Relaxed structures from a DFT study of these cases:
- (1,3-cyclohexadiene)(p-cymene)ruthenium adsorbed on AlN(0001), with NH2 on three in four of the top Al atoms and NH3 on the rest
- the reaction N-H* + Ru(cymene)(chd) → N-Ru(cymene)(chd·H)* (Ru(cymene)(chd) = (1,3-cyclohexadiene)(p-cymene)ruthenium) on AlN(0001), with NH2 on three in four of the top Al atoms and NH3 on the rest
- the reaction N-H* + Ru(cymene)(chd) → N-Ru(chd)(cymene·H)* (Ru(cymene)(chd) = (1,3-cyclohexadiene)(p-cymene)ruthenium) on AlN(0001), with NH2 on three in four of the top Al atoms and NH3 on the rest
- the reaction Ru(cymene)(chd) → Ru(cymene)* + chd (Ru(cymene)(chd) = (1,3-cyclohexadiene)(p-cymene)ruthenium) on AlN(0001), with NH2 on three in four of the top Al atoms and NH3 on the rest

They can include metastable forms and reference structures, such as a clean host or a free molecule. Learned potentials proposed many of the starting structures, and made any amorphous part.

A slab (Al48C16H58N60Ru), relaxed in r2SCAN+rVV10 with the first 57 atoms held:
183
Lattice="10.7517 0 0 -5.3759 9.3113 0 0 0 35" pbc="T T F"
H 1.787 0.009 6
H -0.886 1.552 6
H 1.786 3.095 6
H 7.163 3.113 6
H 4.49 4.656 6
H 1.787 6.216 6
H 7.163 6.199 6
H -0.885 7.759 6
H 1.787 9.303 6
N 7.169 0.002 7.022
N 4.48 1.552 7.023
N 9.854 1.552 7.022
N 1.793 3.106 7.022
N 7.169 3.103 7.022
N -0.896 4.656 7.023
N 4.478 4.656 7.022
N -3.583 6.209 7.023
N 1.793 6.206 7.022
N -0.897 7.76 7.023
N 4.48 7.759 7.023
N -3.583 9.31 7.023
Al 3.621 0.063 7.587
Al 0.896 1.552 7.617
Al 6.199 1.552 7.587
Al 3.62 3.04 7.587
Al -1.755 3.167 7.587
Al 0.823 4.656 7.587
Al 6.272 4.656 7.617
Al -1.755 6.144 7.587
Al 3.62 6.271 7.587
Al 0.896 7.76 7.617
Al 6.199 7.759 7.587
Al 3.621 9.248 7.587
N 3.584 0 9.482
N 8.96 0 9.482
N 0.896 1.552 9.482
N 6.272 1.552 9.482
N -1.792 3.104 9.482
N 3.584 3.104 9.482
N 0.896 4.656 9.482
N 6.272 4.656 9.482
N -1.792 6.208 9.482
N 3.584 6.208 9.482
N -4.48 7.759 9.482
N 0.896 7.759 9.482
Al 1.792 0 10.07
Al 7.168 0 10.07
Al -0.896 1.552 10.07
Al 4.48 1.552 10.07
Al 1.792 3.104 10.07
Al 7.168 3.104 10.07
Al -0.896 4.656 10.07
Al 4.48 4.656 10.07
Al -3.584 6.208 10.07
Al 1.792 6.208 10.07
Al -0.896 7.759 10.07
Al 4.48 7.759 10.07
N 1.791 0.007 11.945
N 7.163 6.202 11.945
N -0.888 7.756 11.945
N -0.894 1.549 11.952
N 4.481 1.555 11.958
N 1.787 3.104 11.951
N 7.169 3.108 11.951
N -0.894 4.654 11.958
N 4.483 4.652 11.951
N 1.794 6.213 11.952
N 4.476 7.759 11.957
N 1.788 9.309 11.952
Al -4.475 7.762 12.549
Al -1.791 9.304 12.549
Al 8.953 0.003 12.569
Al 0.894 1.555 12.58
Al 6.279 1.556 12.567
Al 3.576 3.108 12.566
Al 8.96 3.097 12.569
Al 0.902 4.662 12.568
Al 6.27 4.653 12.582
Al -1.797 6.211 12.553
Al 3.585 6.199 12.568
Al 0.898 7.759 12.584
N -1.803 6.212 14.427
N -4.472 7.767 14.421
N -1.788 9.299 14.423
N 0.894 1.555 14.458
N 6.277 1.563 14.451
N -1.783 3.095 14.455
N 3.565 3.1 14.45
N 0.902 4.675 14.454
N 6.27 4.652 14.46
N 3.597 6.193 14.454
N 0.898 7.759 14.464
N 3.572 9.308 14.455
Al 1.801 0.003 15.046
Al 4.475 1.546 14.962
Al -0.9 4.664 14.974
Al 4.49 7.758 14.972
Al 7.154 0.004 15.093
Al 9.859 1.538 15.092
Al 1.769 3.111 15.084
Al 7.178 3.113 15.094
Al 4.486 4.632 15.089
Al 1.81 6.225 15.09
Al 7.159 6.213 15.055
Al -0.898 7.75 15.064
N 1.864 0.09 16.906
N 7.001 0.061 16.94
N 9.895 1.384 16.939
N 4.423 1.464 16.891
N 1.585 3.156 16.926
N 7.295 3.213 16.937
N 4.53 4.438 16.93
N -0.94 4.753 16.905
N 7.024 6.232 16.908
N 1.952 6.36 16.933
N -0.845 7.636 16.923
N 4.577 7.747 16.904
H 1.009 0.557 17.21
H 5.211 0.879 17.202
H 3.52 1.019 17.151
H -1.841 4.377 17.225
H 7.047 5.271 17.243
H -0.861 5.759 17.171
H 5.411 7.18 17.172
H -0.025 8.148 17.246
H 4.687 8.719 17.221
H 4.514 2.41 17.271
H -0.171 4.195 17.285
H 3.705 7.352 17.268
H 7.184 0.934 17.414
H 9.059 1.108 17.433
H 7.971 2.658 17.439
H 1.787 4.021 17.407
H 3.678 4.171 17.403
H 2.598 5.741 17.402
H -2.973 6.68 17.413
H -1.616 8.063 17.422
H -3.552 8.498 17.365
H -0.349 2.081 17.468
H 1.891 2.381 17.5
H 6.447 3.316 17.48
H 5.046 5.078 17.519
H 1.131 6.482 17.511
H 1.987 8.593 17.475
H 2.839 0.322 19.038
H -1.851 6.389 19.186
H 0.573 0.21 19.54
H 6.448 6.17 19.632
H 5.217 0.115 19.746
H 0.976 2.652 19.754
H 7.171 4.589 19.852
H -0.733 2.281 20.027
C 3.093 0.37 20.092
C -2.249 6.26 20.19
C 7.137 5.608 20.27
C 0.277 2.14 20.421
C 4.443 0.257 20.494
C 0.613 0.65 20.544
H 3.973 9.288 20.935
C 2.033 0.473 21.029
H -0.206 5.933 21.014
C -1.267 6.044 21.213
H 0.325 2.629 21.398
C 4.956 9.244 21.409
Ru -2.128 7.972 21.506
H 5.233 8.199 21.555
H 1.396 8.782 21.587
C 6.642 5.595 21.72
H 5.623 5.986 21.784
C 4.784 0.219 21.874
H 6.593 4.566 22.105
C 6.211 0.07 22.306
H 10.236 0.402 22.392
C 2.393 0.486 22.409
H 6.701 1.045 22.382
C -1.774 6.151 22.539
C -3.182 6.422 22.592
C 3.741 0.397 22.824
H 1.617 0.522 23.163
H 0.901 8.897 23.281
H -1.122 6.118 23.405
H -3.581 6.684 23.57
H 3.974 0.374 23.882

A slab (Al48H36N60), relaxed in r2SCAN+rVV10 with the first 57 atoms held:
144
Lattice="10.7517 0 0 -5.3759 9.3113 0 0 0 35" pbc="T T F"
H 1.787 0.009 6
H -0.886 1.552 6
H 1.786 3.095 6
H 7.163 3.113 6
H 4.49 4.656 6
H 1.787 6.216 6
H 7.163 6.199 6
H -0.885 7.759 6
H 1.787 9.303 6
N 7.169 0.002 7.022
N 4.48 1.552 7.023
N 9.854 1.552 7.022
N 1.793 3.106 7.022
N 7.169 3.103 7.022
N -0.896 4.656 7.023
N 4.478 4.656 7.022
N -3.583 6.209 7.023
N 1.793 6.206 7.022
N -0.897 7.76 7.023
N 4.48 7.759 7.023
N -3.583 9.31 7.023
Al 3.621 0.063 7.587
Al 0.896 1.552 7.617
Al 6.199 1.552 7.587
Al 3.62 3.04 7.587
Al -1.755 3.167 7.587
Al 0.823 4.656 7.587
Al 6.272 4.656 7.617
Al -1.755 6.144 7.587
Al 3.62 6.271 7.587
Al 0.896 7.76 7.617
Al 6.199 7.759 7.587
Al 3.621 9.248 7.587
N 3.584 0 9.482
N 8.96 0 9.482
N 0.896 1.552 9.482
N 6.272 1.552 9.482
N -1.792 3.104 9.482
N 3.584 3.104 9.482
N 0.896 4.656 9.482
N 6.272 4.656 9.482
N -1.792 6.208 9.482
N 3.584 6.208 9.482
N -4.48 7.759 9.482
N 0.896 7.759 9.482
Al 1.792 0 10.07
Al 7.168 0 10.07
Al -0.896 1.552 10.07
Al 4.48 1.552 10.07
Al 1.792 3.104 10.07
Al 7.168 3.104 10.07
Al -0.896 4.656 10.07
Al 4.48 4.656 10.07
Al -3.584 6.208 10.07
Al 1.792 6.208 10.07
Al -0.896 7.759 10.07
Al 4.48 7.759 10.07
N 1.789 0.006 11.947
N 1.788 3.1 11.948
N 4.485 4.654 11.948
N 1.791 6.213 11.948
N 7.165 6.202 11.947
N -0.89 7.759 11.947
N 7.165 -0.001 11.954
N -0.894 1.55 11.954
N 4.482 1.553 11.956
N 7.168 3.106 11.954
N -0.896 4.654 11.957
N 4.478 7.76 11.956
Al 8.955 0.003 12.571
Al 0.894 1.553 12.583
Al 6.277 1.554 12.571
Al 3.579 3.108 12.559
Al 8.959 3.099 12.571
Al 0.903 4.658 12.559
Al 6.272 4.654 12.583
Al -1.795 6.212 12.555
Al 3.583 6.201 12.559
Al -4.474 7.76 12.555
Al 0.898 7.761 12.583
Al -1.795 9.307 12.555
N 3.573 3.107 14.438
N 0.905 4.664 14.438
N -1.794 6.214 14.43
N 3.586 6.196 14.437
N -4.473 7.759 14.43
N -1.796 9.306 14.431
N 0.892 1.554 14.463
N 6.272 1.56 14.46
N -1.785 3.1 14.46
N 6.272 4.652 14.463
N 0.899 7.762 14.462
N 3.577 9.307 14.46
Al 4.467 1.55 14.976
Al -0.891 4.668 14.976
Al 4.488 7.749 14.975
Al 7.157 0.002 15.091
Al 9.859 1.541 15.091
Al 1.781 3.107 15.073
Al 7.176 3.113 15.091
Al 4.483 4.645 15.073
Al -3.583 6.21 15.069
Al 1.8 6.215 15.073
Al -0.898 7.759 15.069
Al -3.583 9.309 15.069
N 7.026 0.048 16.937
N 1.824 0.052 16.929
N 9.887 1.408 16.938
N 4.371 1.56 16.913
N 1.676 3.141 16.934
N 7.275 3.204 16.938
N 4.506 4.538 16.934
N -0.836 4.747 16.912
N 7.107 6.211 16.929
N 1.882 6.29 16.934
N -0.868 7.707 16.929
N 4.527 7.663 16.912
H 0.94 0.465 17.229
H 3.483 1.096 17.189
H 4.393 2.545 17.227
H 0.006 4.235 17.227
H 7.191 5.239 17.23
H -0.795 5.748 17.188
H 5.373 7.128 17.188
H 3.663 7.188 17.226
H -0.068 8.264 17.229
H 5.157 1.034 17.299
H 1.642 2.208 17.33
H -1.685 4.328 17.296
H 5.33 4.977 17.33
H 1.094 6.791 17.331
H 4.588 8.608 17.296
H 7.147 0.943 17.389
H 9.051 1.073 17.394
H 7.984 2.653 17.4
H 2.487 3.555 17.381
H 3.741 5.033 17.379
H 1.83 5.381 17.381
H -2.862 6.667 17.382
H -1.654 8.158 17.382
H -3.549 8.458 17.383
H -0.42 2.103 17.522
H 6.451 3.247 17.522
H 2.034 8.633 17.526

A slab (Al48C10H50N60Ru), relaxed in r2SCAN+rVV10 with the first 57 atoms held:
169
Lattice="10.7517 0 0 -5.3759 9.3113 0 0 0 35" pbc="T T F"
H 1.787 0.009 6
H -0.886 1.552 6
H 1.786 3.095 6
H 7.163 3.113 6
H 4.49 4.656 6
H 1.787 6.216 6
H 7.163 6.199 6
H -0.885 7.759 6
H 1.787 9.303 6
N 7.169 0.002 7.022
N 4.48 1.552 7.023
N 9.854 1.552 7.022
N 1.793 3.106 7.022
N 7.169 3.103 7.022
N -0.896 4.656 7.023
N 4.478 4.656 7.022
N -3.583 6.209 7.023
N 1.793 6.206 7.022
N -0.897 7.76 7.023
N 4.48 7.759 7.023
N -3.583 9.31 7.023
Al 3.621 0.063 7.587
Al 0.896 1.552 7.617
Al 6.199 1.552 7.587
Al 3.62 3.041 7.587
Al -1.755 3.167 7.587
Al 0.823 4.656 7.587
Al 6.272 4.656 7.617
Al -1.755 6.144 7.587
Al 3.62 6.271 7.587
Al 0.896 7.76 7.617
Al 6.199 7.759 7.587
Al 3.621 9.248 7.587
N 3.584 0 9.482
N 8.96 0 9.482
N 0.896 1.552 9.482
N 6.272 1.552 9.482
N -1.792 3.104 9.482
N 3.584 3.104 9.482
N 0.896 4.656 9.482
N 6.272 4.656 9.482
N -1.792 6.207 9.482
N 3.584 6.207 9.482
N -4.48 7.759 9.482
N 0.896 7.759 9.482
Al 1.792 0 10.07
Al 7.168 0 10.07
Al -0.896 1.552 10.07
Al 4.48 1.552 10.07
Al 1.792 3.104 10.07
Al 7.168 3.104 10.07
Al -0.896 4.656 10.07
Al 4.48 4.656 10.07
Al -3.584 6.207 10.07
Al 1.792 6.207 10.07
Al -0.896 7.759 10.07
Al 4.48 7.759 10.07
N 1.787 9.305 11.95
N 1.789 0.005 11.958
N -0.89 1.551 11.952
N 4.477 1.553 11.969
N 1.793 3.1 11.957
N 7.168 3.107 11.952
N -0.896 4.657 11.963
N 4.485 4.655 11.953
N 1.791 6.212 11.954
N 7.164 6.207 11.958
N -0.894 7.758 11.957
N 4.48 7.761 11.961
Al 8.953 0.006 12.557
Al 6.281 1.55 12.552
Al 0.895 1.553 12.583
Al 3.582 3.115 12.565
Al 8.96 3.096 12.556
Al 0.904 4.656 12.554
Al 6.273 4.654 12.57
Al -1.797 6.212 12.562
Al 3.584 6.204 12.556
Al -4.477 7.764 12.565
Al 0.895 7.759 12.579
Al -1.797 9.303 12.563
N 8.945 0.007 14.437
N 6.279 1.553 14.431
N -1.787 3.094 14.441
N 0.904 4.656 14.437
N 3.588 6.201 14.441
N 0.895 1.558 14.467
N 3.59 3.123 14.465
N 6.275 4.653 14.453
N -1.804 6.204 14.454
N -4.479 7.768 14.455
N 0.892 7.755 14.462
N -1.791 9.302 14.455
Al 4.485 1.551 14.94
Al -0.893 4.648 14.957
Al 4.473 7.768 14.974
Al 1.799 0.014 15.091
Al 7.155 0 15.075
Al 9.855 1.54 15.08
Al 1.79 3.11 15.075
Al 7.176 3.104 15.061
Al 4.503 4.677 15.074
Al 1.794 6.208 15.059
Al 7.151 6.201 15.061
Al -0.898 7.746 15.088
N 6.981 0.048 16.915
N 1.846 0.088 16.927
N 9.863 1.397 16.927
N 4.559 1.613 16.88
N 1.657 3.111 16.942
N 7.069 3.103 16.901
N -0.815 4.648 16.906
N -3.584 6.32 16.949
N 1.844 6.268 16.923
N -0.831 7.633 16.947
N 4.341 7.788 16.878
N 4.503 4.807 16.979
H 5.379 2.214 17.126
H -3.602 7.336 17.101
H 3.416 7.393 17.123
H 4.783 0.688 17.241
H 0.024 4.086 17.166
H 3.672 5.347 17.221
H -0.696 5.629 17.212
H 4.42 8.759 17.201
H 3.689 1.932 17.297
H 1.673 2.144 17.269
H -1.648 4.24 17.325
H -2.671 6.042 17.287
H 1.065 6.808 17.282
H -0.098 8.225 17.335
H 6.991 0.953 17.364
H 8.978 1.207 17.377
H 7.818 2.703 17.45
H 4.346 3.903 17.408
H 6.75 3.94 17.422
H 1.758 5.381 17.401
H 0.995 0.223 17.455
H -0.353 2.035 17.499
H 2.319 3.623 17.51
H 5.008 7.179 17.468
H -1.65 7.706 17.529
H 2.032 8.688 17.536
H -2.768 9.182 17.545
Ru 5.868 5.621 18.554
H 5.826 1.897 19.284
H 3.608 3.185 19.456
H -2.405 7.971 19.66
H -3.895 8.93 19.761
H 4.466 0.978 19.961
C 5.132 1.831 20.124
H -2.393 5.565 20.209
H 3.395 5.642 20.167
C 4.48 5.636 20.225
C 7.271 5.569 20.232
C 6.604 6.836 20.206
C -3.342 8.101 20.209
C 4.321 3.112 20.293
C 5.163 4.374 20.267
C 5.185 6.862 20.253
H 4.654 7.81 20.277
C 6.573 4.347 20.382
H 7.116 3.416 20.495
H 5.714 1.622 21.025
H -3.073 8.391 21.231
H 2.856 2.147 21.58
C 3.493 3.035 21.581
H 2.858 3.912 21.705
H 4.156 2.977 22.447

A slab (Al48C10H50N60Ru), relaxed in r2SCAN+rVV10 with the first 57 atoms held:
169
Lattice="10.7517 0 0 -5.3759 9.3113 0 0 0 35" pbc="T T F"
H 1.787 0.009 6
H -0.886 1.552 6
H 1.786 3.095 6
H 7.163 3.113 6
H 4.49 4.656 6
H 1.787 6.216 6
H 7.163 6.199 6
H -0.885 7.759 6
H 1.787 9.303 6
N 7.169 0.002 7.022
N 4.48 1.552 7.023
N 9.854 1.552 7.022
N 1.793 3.106 7.022
N 7.169 3.103 7.022
N -0.896 4.656 7.023
N 4.478 4.656 7.022
N -3.583 6.209 7.023
N 1.793 6.206 7.022
N -0.897 7.76 7.023
N 4.48 7.759 7.023
N -3.583 9.31 7.023
Al 3.621 0.063 7.587
Al 0.896 1.552 7.617
Al 6.199 1.552 7.587
Al 3.62 3.041 7.587
Al -1.755 3.167 7.587
Al 0.823 4.656 7.587
Al 6.272 4.656 7.617
Al -1.755 6.144 7.587
Al 3.62 6.271 7.587
Al 0.896 7.76 7.617
Al 6.199 7.759 7.587
Al 3.621 9.248 7.587
N 3.584 0 9.482
N 8.96 0 9.482
N 0.896 1.552 9.482
N 6.272 1.552 9.482
N -1.792 3.104 9.482
N 3.584 3.104 9.482
N 0.896 4.656 9.482
N 6.272 4.656 9.482
N -1.792 6.207 9.482
N 3.584 6.207 9.482
N -4.48 7.759 9.482
N 0.896 7.759 9.482
Al 1.792 0 10.07
Al 7.168 0 10.07
Al -0.896 1.552 10.07
Al 4.48 1.552 10.07
Al 1.792 3.104 10.07
Al 7.168 3.104 10.07
Al -0.896 4.656 10.07
Al 4.48 4.656 10.07
Al -3.584 6.207 10.07
Al 1.792 6.207 10.07
Al -0.896 7.759 10.07
Al 4.48 7.759 10.07
N 1.79 0.005 11.96
N -0.89 1.551 11.954
N 4.477 1.553 11.972
N 1.793 3.1 11.959
N 7.168 3.107 11.954
N -0.896 4.657 11.966
N 4.486 4.655 11.956
N 1.791 6.212 11.956
N 7.164 6.206 11.959
N -0.894 7.758 11.959
N 4.48 7.76 11.964
N 1.787 9.305 11.952
Al 8.953 0.006 12.555
Al 6.281 1.55 12.55
Al 0.895 1.553 12.582
Al 3.582 3.114 12.563
Al 8.961 3.095 12.554
Al 0.904 4.656 12.553
Al 6.273 4.654 12.569
Al -1.797 6.212 12.561
Al 3.584 6.203 12.554
Al -4.477 7.764 12.563
Al 0.895 7.759 12.578
Al -1.797 9.302 12.561
N 8.944 0.006 14.438
N 6.28 1.553 14.431
N -1.786 3.094 14.442
N 0.904 4.656 14.439
N 3.588 6.201 14.441
N 0.895 1.558 14.468
N 3.59 3.123 14.466
N 6.275 4.652 14.454
N -1.805 6.204 14.456
N -4.478 7.768 14.456
N 0.892 7.754 14.463
N -1.791 9.302 14.456
Al 4.485 1.551 14.936
Al -0.894 4.648 14.955
Al 4.474 7.767 14.967
Al 1.799 0.014 15.088
Al 7.154 -0.001 15.073
Al 9.855 1.54 15.077
Al 1.789 3.11 15.073
Al 7.177 3.103 15.057
Al 4.504 4.677 15.07
Al 1.793 6.208 15.057
Al 7.15 6.201 15.059
Al -0.898 7.746 15.086
N 6.98 0.047 16.915
N 1.84 0.077 16.926
N 9.863 1.394 16.927
N 4.559 1.612 16.879
N 1.657 3.111 16.942
N 7.074 3.1 16.899
N -0.817 4.651 16.905
N 1.847 6.268 16.923
N -0.834 7.631 16.947
N 4.34 7.792 16.875
N 4.503 4.806 16.98
N -3.591 6.323 16.952
H 5.378 2.213 17.126
H -3.612 7.34 17.099
H 3.416 7.393 17.121
H 4.786 0.686 17.236
H 0.02 4.09 17.168
H 3.671 5.348 17.218
H -0.701 5.633 17.209
H 4.416 8.767 17.192
H 3.688 1.929 17.295
H 1.668 2.145 17.271
H -1.652 4.243 17.322
H -2.677 6.052 17.289
H 1.069 6.809 17.283
H -0.101 8.222 17.336
H 6.991 0.954 17.362
H 8.974 1.209 17.373
H 7.825 2.703 17.447
H 4.336 3.901 17.401
H 6.755 3.936 17.418
H 1.754 5.378 17.395
H 0.99 0.232 17.451
H -0.358 2.036 17.498
H 2.32 3.621 17.511
H 5.008 7.197 17.456
H -1.658 7.721 17.521
H 2.031 8.688 17.537
H -2.77 9.201 17.55
Ru 5.871 5.606 18.553
H 5.849 1.874 19.287
H 3.627 3.147 19.46
H -2.427 7.984 19.666
H -3.927 8.926 19.767
H 4.505 0.949 19.984
C 5.162 1.81 20.133
H -2.393 5.573 20.194
H 3.395 5.61 20.165
C 4.48 5.611 20.225
C 7.272 5.57 20.226
C 6.594 6.83 20.21
C -3.366 8.104 20.215
C 4.341 3.085 20.297
C 5.172 4.354 20.267
C 5.175 6.844 20.258
H 4.635 7.786 20.283
C 6.582 4.341 20.364
H 7.134 3.414 20.462
H 5.754 1.615 21.031
H -3.101 8.396 21.238
H 2.886 2.111 21.587
C 3.514 3.005 21.585
H 2.87 3.877 21.706
H 4.178 2.957 22.451

A slab (Al48C10H50N60Ru), relaxed in r2SCAN+rVV10 with the first 57 atoms held:
169
Lattice="10.7517 0 0 -5.3759 9.3113 0 0 0 35" pbc="T T F"
H 1.787 0.009 6
H -0.886 1.552 6
H 1.786 3.095 6
H 7.163 3.113 6
H 4.49 4.656 6
H 1.787 6.216 6
H 7.163 6.199 6
H -0.885 7.759 6
H 1.787 9.303 6
N 7.169 0.002 7.022
N 4.48 1.552 7.023
N 9.854 1.552 7.022
N 1.793 3.106 7.022
N 7.169 3.103 7.022
N -0.896 4.656 7.023
N 4.478 4.656 7.022
N -3.583 6.209 7.023
N 1.793 6.206 7.022
N -0.897 7.76 7.023
N 4.48 7.759 7.023
N -3.583 9.31 7.023
Al 3.621 0.063 7.587
Al 0.896 1.552 7.617
Al 6.199 1.552 7.587
Al 3.62 3.04 7.587
Al -1.755 3.167 7.587
Al 0.823 4.656 7.587
Al 6.272 4.656 7.617
Al -1.755 6.144 7.587
Al 3.62 6.271 7.587
Al 0.896 7.76 7.617
Al 6.199 7.759 7.587
Al 3.621 9.248 7.587
N 3.584 0 9.482
N 8.96 0 9.482
N 0.896 1.552 9.482
N 6.272 1.552 9.482
N -1.792 3.104 9.482
N 3.584 3.104 9.482
N 0.896 4.656 9.482
N 6.272 4.656 9.482
N -1.792 6.208 9.482
N 3.584 6.208 9.482
N -4.48 7.759 9.482
N 0.896 7.759 9.482
Al 1.792 0 10.07
Al 7.168 0 10.07
Al -0.896 1.552 10.07
Al 4.48 1.552 10.07
Al 1.792 3.104 10.07
Al 7.168 3.104 10.07
Al -0.896 4.656 10.07
Al 4.48 4.656 10.07
Al -3.584 6.208 10.07
Al 1.792 6.208 10.07
Al -0.896 7.759 10.07
Al 4.48 7.759 10.07
N 7.169 3.105 11.948
N 4.483 4.655 11.95
N 1.788 9.305 11.949
N 1.791 0.006 11.954
N -0.891 1.549 11.95
N 4.478 1.551 11.964
N 1.792 3.1 11.953
N -0.895 4.655 11.957
N 1.79 6.213 11.951
N 7.164 6.208 11.954
N -0.893 7.759 11.953
N 4.479 7.762 11.954
Al 8.954 0.003 12.566
Al 6.28 1.549 12.558
Al 0.895 1.553 12.586
Al 3.582 3.111 12.565
Al 8.961 3.095 12.559
Al 0.904 4.656 12.557
Al 6.273 4.653 12.566
Al -1.793 6.212 12.56
Al 3.583 6.207 12.558
Al -4.481 7.767 12.564
Al 0.894 7.76 12.584
Al -1.796 9.304 12.569
N 8.946 0.001 14.445
N 6.279 1.554 14.436
N -1.787 3.094 14.441
N 0.904 4.656 14.437
N 6.274 4.652 14.443
N -1.797 6.203 14.446
N 3.587 6.206 14.437
N -4.483 7.774 14.448
N 0.895 1.559 14.466
N 3.589 3.116 14.459
N 0.89 7.756 14.464
N -1.792 9.304 14.459
Al 4.486 1.551 14.958
Al -0.893 4.648 14.967
Al 7.153 6.206 15.036
Al 4.477 7.764 15
Al 1.796 0.015 15.1
Al 7.155 -0.001 15.087
Al 9.856 1.539 15.085
Al 1.79 3.11 15.081
Al 7.175 3.109 15.065
Al 4.497 4.674 15.058
Al 1.793 6.208 15.063
Al -0.9 7.747 15.097
N 6.986 0.044 16.923
N 1.854 0.092 16.935
N 9.861 1.39 16.924
N 4.559 1.612 16.907
N 1.652 3.107 16.941
N 7.097 3.082 16.904
N -0.818 4.647 16.913
N 4.494 4.793 16.941
N -3.586 6.339 16.901
N 1.842 6.278 16.921
N 4.355 7.768 16.915
N -0.829 7.647 16.951
H -3.65 7.347 17.084
H 3.415 7.398 17.144
H 5.382 2.2 17.166
H 0.02 4.082 17.172
H 3.705 5.371 17.222
H -0.69 5.623 17.225
H 4.445 8.737 17.24
H 4.765 0.677 17.255
H 3.688 1.936 17.318
H 1.663 2.142 17.272
H -1.649 4.246 17.346
H -2.686 6.08 17.283
H 1.047 6.793 17.281
H -0.088 8.224 17.345
H 6.991 0.94 17.39
H 8.988 1.147 17.372
H 7.859 2.66 17.418
H 4.328 3.909 17.403
H 1.806 5.399 17.419
H 1.015 0.218 17.484
H -0.37 2.016 17.522
H 2.3 3.623 17.521
H 6.78 3.868 17.486
H 4.995 7.141 17.531
H 2.018 8.669 17.541
H -2.753 9.136 17.527
H -1.624 7.664 17.57
Ru 5.914 5.562 18.476
H 8.325 1.659 19.528
H 5.809 1.648 19.645
H 4.278 3.635 19.912
C 5.177 4.247 20.016
C 7.388 5.753 20.042
H -2.461 6.359 19.97
H -3.805 8.431 20.14
C 6.432 3.546 20.297
C 7.546 4.327 20.308
C 6.166 6.444 20.346
H 5.185 8.358 20.296
C 7.777 1.394 20.436
C 4.992 5.625 20.357
H 7.681 0.306 20.472
C 6.404 2.054 20.481
H -2.215 3.915 20.474
H 4.009 6.043 20.546
C 6.123 7.913 20.639
H 8.387 1.7 21.29
H -4.539 8.107 21.714
C 5.674 1.674 21.776
H 4.683 2.128 21.821
H 5.56 0.591 21.857
H 6.241 2.026 22.64

A slab (Al48H36N60), relaxed in r2SCAN+rVV10 with the first 57 atoms held:
144
Lattice="10.7517 0 0 -5.3759 9.3113 0 0 0 35" pbc="T T F"
H 1.787 0.009 6
H -0.886 1.552 6
H 1.786 3.095 6
H 7.163 3.113 6
H 4.49 4.656 6
H 1.787 6.216 6
H 7.163 6.199 6
H -0.885 7.759 6
H 1.787 9.303 6
N 7.169 0.002 7.022
N 4.48 1.552 7.023
N 9.854 1.552 7.022
N 1.793 3.106 7.022
N 7.169 3.103 7.022
N -0.896 4.656 7.023
N 4.478 4.656 7.022
N -3.583 6.209 7.023
N 1.793 6.206 7.022
N -0.897 7.76 7.023
N 4.48 7.759 7.023
N -3.583 9.31 7.023
Al 3.621 0.063 7.587
Al 0.896 1.552 7.617
Al 6.199 1.552 7.587
Al 3.62 3.041 7.587
Al -1.755 3.167 7.587
Al 0.823 4.656 7.587
Al 6.272 4.656 7.617
Al -1.755 6.144 7.587
Al 3.62 6.271 7.587
Al 0.896 7.76 7.617
Al 6.199 7.759 7.587
Al 3.621 9.248 7.587
N 3.584 0 9.482
N 8.96 0 9.482
N 0.896 1.552 9.482
N 6.272 1.552 9.482
N -1.792 3.104 9.482
N 3.584 3.104 9.482
N 0.896 4.656 9.482
N 6.272 4.656 9.482
N -1.792 6.207 9.482
N 3.584 6.207 9.482
N -4.48 7.759 9.482
N 0.896 7.759 9.482
Al 1.792 0 10.07
Al 7.168 0 10.07
Al -0.896 1.552 10.07
Al 4.48 1.552 10.07
Al 1.792 3.104 10.07
Al 7.168 3.104 10.07
Al -0.896 4.656 10.07
Al 4.48 4.656 10.07
Al -3.584 6.207 10.07
Al 1.792 6.207 10.07
Al -0.896 7.759 10.07
Al 4.48 7.759 10.07
N 1.789 0.003 11.949
N -0.891 1.553 11.949
N 1.791 3.099 11.949
N 1.789 6.21 11.949
N -0.893 7.761 11.949
N 1.792 9.308 11.949
N 4.481 1.553 11.958
N 7.168 3.109 11.951
N -0.898 4.656 11.958
N 4.485 4.653 11.951
N 7.163 6.205 11.951
N 4.481 7.757 11.957
Al 8.96 0.005 12.561
Al 0.896 1.552 12.582
Al 6.28 1.553 12.561
Al 3.58 3.107 12.566
Al 8.959 3.099 12.566
Al 0.901 4.653 12.561
Al 6.272 4.656 12.585
Al -1.797 6.214 12.56
Al 3.581 6.2 12.561
Al -4.475 7.761 12.566
Al 0.896 7.76 12.577
Al -1.796 9.309 12.562
N 3.576 0.001 14.441
N 8.964 0.006 14.44
N 6.285 1.554 14.441
N 0.899 4.648 14.44
N -1.8 6.218 14.44
N 3.579 6.196 14.44
N 0.895 1.552 14.459
N -1.789 3.102 14.451
N 3.581 3.103 14.451
N 6.272 4.656 14.468
N -4.479 7.763 14.452
N 0.896 7.759 14.453
Al 4.487 1.547 14.973
Al -0.894 4.665 14.972
Al 4.472 7.756 14.974
Al 1.784 0.003 15.087
Al -0.891 1.557 15.084
Al 1.794 3.095 15.084
Al 7.175 3.109 15.081
Al 4.481 4.648 15.081
Al 1.787 6.208 15.071
Al 7.161 6.211 15.082
Al -0.892 7.764 15.072
Al 1.794 9.306 15.072
N 7.122 0.021 16.932
N 4.594 1.535 16.913
N 9.828 1.53 16.932
N 1.796 3.13 16.931
N 7.258 3.192 16.941
N 4.511 4.539 16.941
N -0.93 4.757 16.913
N 1.834 6.231 16.932
N 7.056 6.236 16.942
N -0.894 7.71 16.933
N 4.408 7.674 16.915
N -3.576 9.286 16.931
H 5.481 1.058 17.178
H 4.597 2.519 17.23
H -1.786 4.274 17.231
H -0.955 5.763 17.181
H 3.552 7.144 17.181
H 5.257 7.182 17.236
H 7.951 0.506 17.275
H 3.807 1.03 17.317
H 6.383 3.518 17.341
H -0.098 4.321 17.309
H 5.246 5.12 17.333
H 1.831 5.27 17.272
H 7.189 5.305 17.325
H 1.001 6.638 17.345
H -1.728 8.188 17.273
H -0.127 8.232 17.343
H 1.814 8.409 17.347
H 4.362 8.611 17.313
H -0.13 1.119 17.402
H 7.421 2.303 17.397
H 1.066 2.645 17.43
H 3.669 4.874 17.393
H -2.977 6.789 17.394
H 1.794 0.839 17.451
H 9.401 2.226 17.522
H 2.619 3.2 17.51
H -3.903 8.53 17.512
